Relaxed surfaces of SrBaRh4As4 (Cmmm)

Miller indices refer to the conventional cell with roughly a = 5.8 Å, b = 12.3 Å, c = 5.8 Å. A slab's termination, or an adsorbate's site, needn't be the most stable one. Unless it was free, the lattice is the bulk crystal's, which may come from another functional.

A (010) slab with C added as an adsorbate (16 As, 4 Ba, 1 C, 16 Rh and 4 Sr atoms), relaxed in r2SCAN with the first 26 atoms held:
41
Lattice="5.727 0 0 0 11.467 0 0 0 28.4339" pbc="T T F"
Ba 2.864 3.011 6.879
Sr 0 11.323 7.168
As 2.864 11.466 8.333
As 0 2.828 8.382
As 2.864 5.786 8.428
As 0 8.574 8.517
Rh 1.451 1.426 9.796
Rh 4.276 1.426 9.796
Rh 1.42 4.312 9.756
Rh 4.307 4.312 9.756
Rh 1.438 7.157 9.835
Rh 4.289 7.157 9.835
Rh 1.46 10.038 9.836
Rh 4.267 10.038 9.836
As 2.864 2.934 11.14
As 0 0.002 11.157
As 0 5.729 11.182
As 2.864 8.558 11.217
Ba 0 2.866 12.941
Sr 2.864 5.732 12.963
Ba 0 8.6 12.993
Sr 2.864 11.465 12.971
As 2.864 2.825 14.717
As 0 5.735 14.777
As 2.864 8.668 14.794
As 0 11.462 14.752
Rh 1.439 1.431 16.079
Rh 4.288 1.431 16.079
Rh 1.5 4.359 16.122
Rh 4.227 4.359 16.122
Rh 1.494 7.115 16.163
Rh 4.233 7.115 16.163
Rh 1.422 10.032 16.161
Rh 4.305 10.032 16.161
C 2.863 5.742 17.121
As 0 2.846 17.367
As 2.863 0.059 17.481
As 0 8.555 17.517
Sr 0 5.567 18.715
As 2.864 5.571 19.123
Ba 2.864 8.736 19.066

A (010) slab with C added as an adsorbate (16 As, 4 Ba, 1 C, 16 Rh and 4 Sr atoms), relaxed in r2SCAN with the first 26 atoms held:
41
Lattice="5.727 0 0 0 11.467 0 0 0 28.4339" pbc="T T F"
Ba 2.864 3.011 6.879
Sr 0 11.323 7.168
As 2.864 11.466 8.333
As 0 2.828 8.382
As 2.864 5.786 8.428
As 0 8.574 8.517
Rh 1.451 1.426 9.796
Rh 4.276 1.426 9.796
Rh 1.42 4.312 9.756
Rh 4.307 4.312 9.756
Rh 1.438 7.157 9.835
Rh 4.289 7.157 9.835
Rh 1.46 10.038 9.836
Rh 4.267 10.038 9.836
As 2.864 2.934 11.14
As 0 0.002 11.157
As 0 5.729 11.182
As 2.864 8.558 11.217
Ba 0 2.866 12.941
Sr 2.864 5.732 12.963
Ba 0 8.6 12.993
Sr 2.864 11.465 12.971
As 2.864 2.825 14.717
As 0 5.735 14.777
As 2.864 8.668 14.794
As 0 11.462 14.752
Rh 1.431 1.434 16.093
Rh 4.296 1.434 16.093
Rh 1.454 4.298 16.094
Rh 4.273 4.298 16.094
Rh 1.455 7.159 16.087
Rh 4.272 7.159 16.087
Rh 1.423 10.052 16.169
Rh 4.304 10.052 16.169
As 0 2.848 17.43
As 2.864 0.048 17.478
As 2.864 5.735 17.532
As 0 8.573 17.572
Sr 0 5.662 18.824
C 0.001 8.168 19.335
Ba 2.864 8.794 19.255

A (010) slab (16 As, 4 Ba, 16 Rh and 4 Sr atoms), relaxed in r2SCAN with the first 26 atoms held:
40
Lattice="5.727 0 0 0 11.467 0 0 0 28.4339" pbc="T T F"
Ba 2.864 3.011 6.879
Sr 0 11.323 7.168
As 2.864 11.466 8.333
As 0 2.828 8.382
As 2.864 5.786 8.428
As 0 8.574 8.517
Rh 1.451 1.426 9.796
Rh 4.276 1.426 9.796
Rh 1.42 4.312 9.756
Rh 4.307 4.312 9.756
Rh 1.438 7.157 9.835
Rh 4.289 7.157 9.835
Rh 1.46 10.038 9.836
Rh 4.267 10.038 9.836
As 2.864 2.934 11.14
As 0 0.002 11.157
As 0 5.729 11.182
As 2.864 8.558 11.217
Ba 0 2.866 12.941
Sr 2.864 5.732 12.963
Ba 0 8.6 12.993
Sr 2.864 11.465 12.971
As 2.864 2.825 14.717
As 0 5.735 14.777
As 2.864 8.668 14.794
As 0 11.462 14.752
Rh 1.437 1.424 16.099
Rh 4.29 1.424 16.099
Rh 1.46 4.304 16.098
Rh 4.267 4.305 16.098
Rh 1.451 7.161 16.136
Rh 4.276 7.161 16.136
Rh 1.421 10.047 16.177
Rh 4.306 10.047 16.177
As 0 2.84 17.417
As 2.863 0.053 17.506
As 2.864 5.735 17.599
As 0 8.565 17.552
Sr 0 5.591 18.768
Ba 2.864 8.747 19.054
